Relaxed point defects in Hf6C5 (C2/m)

Each is one defect in a periodic cell, named by the atoms that it adds and removes. Nearby atoms may have rearranged, and its site needn't be the most stable one. Unless it was free, the lattice is the bulk crystal's, which may come from another functional.

One C vacancy (C24Hf30), relaxed in r2SCAN:
54
Lattice="-7.5985 0 5.3574 -6.627 -4.9174 -5.3714 -13.254 -19.6694 -10.7428" pbc="T T T"
Hf -18.902 -22.88 -14.835
C -18.021 -21.324 -13.429
Hf -22.768 -22.88 -12.031
Hf -19.819 -21.324 -12.028
Hf -17.125 -19.67 -12.033
C -24.634 -22.93 -10.754
C -21.782 -21.33 -10.765
C -18.949 -19.682 -10.755
C -13.259 -19.665 -10.738
C -16.095 -18.017 -10.738
C -13.261 -16.412 -10.729
Hf -20.769 -19.66 -9.466
Hf -15.224 -16.407 -9.466
Hf -12.229 -14.757 -9.46
Hf -23.725 -21.363 -9.422
Hf -18.036 -17.965 -9.427
C -19.894 -18.032 -8.069
C -17.022 -16.406 -8.065
C -11.361 -13.107 -8.055
Hf -21.748 -17.959 -6.697
Hf -18.917 -16.445 -6.714
Hf -16.188 -14.757 -6.663
Hf -13.223 -13.048 -6.702
Hf -10.374 -11.552 -6.706
C -18.007 -14.746 -5.383
C -15.158 -13.104 -5.382
C -12.327 -11.47 -5.379
C -9.467 -9.847 -5.367
C -6.632 -8.186 -5.369
Hf -17.109 -13.045 -4.067
Hf -14.264 -11.549 -4.052
Hf -11.292 -9.836 -4.09
Hf -8.566 -8.13 -4.05
Hf -5.73 -6.616 -4.047
C -16.118 -11.477 -2.697
C -10.428 -8.19 -2.696
C -7.581 -6.52 -2.69
Hf -15.246 -9.825 -1.3
Hf -12.279 -8.127 -1.326
Hf -9.432 -6.616 -1.333
Hf -12.409 -4.925 -1.3
Hf -3.754 -3.213 -1.324
Hf -6.682 -4.969 -1.238
C -11.38 -6.562 -0.011
C -8.53 -4.913 -0.013
C -5.694 -3.265 -0.013
C -2.835 -1.635 -0.001
Hf -1.853 -0.051 1.23
Hf -10.352 -4.925 1.277
Hf -7.64 -3.207 1.303
Hf -4.788 -1.717 1.326
C -9.494 -3.28 2.675
C -6.643 -1.643 2.674
Hf -8.497 -1.714 4.03
